Relaxed structures: Im-3m Na(100) on Fm-3m LaSb(100)

5 cells of Na(100) on 4 of LaSb(100), with [012] along [011]; the film is strained by −1.1% and −1.1% in the plane and +2.0% along its normal. The learned potential PET-MAD placed the film on the substrate, for up to three pairs of terminations. DFT then relaxed up to 6 Å on each side of the interface, with the rest of the substrate held and the rest of the film rigid, and the same atoms of each slab alone.

The interface (La16Na30Sb16), relaxed in r2SCAN+rVV10:
62
Lattice="9.2471 0 0 0 9.2471 0 0 0 38.4" pbc="T T F"
Sb 4.62 0.015 7.577
Sb 9.243 0.015 7.577
Sb 4.62 4.638 7.577
Sb 9.243 4.638 7.577
La 2.312 2.329 7.738
La 6.935 2.329 7.738
La 2.312 6.953 7.738
La 6.935 6.953 7.738
La 0.005 0.013 10.866
La 4.628 0.013 10.866
Sb 2.307 2.323 10.896
Sb 6.931 2.323 10.896
La 0.005 4.637 10.866
La 4.628 4.637 10.866
Sb 2.307 6.946 10.896
Sb 6.931 6.946 10.896
Sb 4.636 0.003 14.12
Sb 9.245 0.002 14.12
La 2.316 2.321 14.082
La 6.94 2.321 14.126
Sb 4.634 4.641 14.119
Sb 9.243 4.64 14.12
La 2.316 6.945 14.126
La 6.94 6.945 14.145
La 0.044 0.008 17.23
La 4.631 0.046 17.23
La 0.009 4.597 17.23
La 4.595 4.63 17.23
Sb 2.318 2.32 17.341
Sb 6.944 2.321 17.558
Sb 2.321 6.944 17.558
Sb 6.942 6.944 17.819
Na 7.298 0.474 20.2
Na 6.621 4.195 20.192
Na 0.484 6.604 20.2
Na 4.217 7.27 20.185
Na 2.345 2.351 20.301
Na 4.962 1.383 22.528
Na 8.975 3.299 22.527
Na 3.307 4.956 22.541
Na 6.975 6.959 22.523
Na 1.398 8.962 22.517
Na 7.859 0.512 24.563
Na 6.095 4.163 24.572
Na 0.525 6.082 24.572
Na 4.18 7.845 24.568
Na 2.347 2.335 24.733
Na 5.127 1.413 26.688
Na 8.826 3.262 26.688
Na 3.277 5.112 26.688
Na 6.976 6.961 26.688
Na 1.428 8.811 26.688
Na 7.892 0.478 28.806
Na 2.344 2.327 28.806
Na 6.043 4.176 28.806
Na 0.495 6.026 28.806
Na 4.193 7.875 28.806
Na 5.119 1.405 30.956
Na 8.818 3.255 30.956
Na 3.27 5.104 30.956
Na 6.968 6.953 30.956
Na 1.42 8.803 30.956

The strained slab of Im-3m Na(100) alone (Na30), relaxed in r2SCAN+rVV10:
30
Lattice="9.2471 0 0 0 9.2471 0 0 0 24" pbc="T T F"
Na 7.922 0.486 6.662
Na 2.366 2.337 6.664
Na 6.06 4.194 6.655
Na 0.522 6.04 6.656
Na 4.212 7.898 6.656
Na 5.146 1.422 8.851
Na 8.835 3.268 8.854
Na 3.285 5.127 8.857
Na 6.989 6.97 8.853
Na 1.441 8.816 8.865
Na 7.912 0.493 10.957
Na 2.362 2.346 10.955
Na 6.063 4.192 10.96
Na 0.503 6.038 10.959
Na 4.218 7.891 10.966
Na 5.137 1.421 13.077
Na 8.836 3.27 13.077
Na 3.288 5.12 13.077
Na 6.987 6.969 13.077
Na 1.438 8.819 13.077
Na 7.903 0.486 15.195
Na 2.354 2.335 15.195
Na 6.053 4.184 15.195
Na 0.505 6.034 15.195
Na 4.204 7.883 15.195
Na 5.13 1.413 17.345
Na 8.828 3.262 17.345
Na 3.28 5.112 17.345
Na 6.979 6.961 17.345
Na 1.431 8.811 17.345
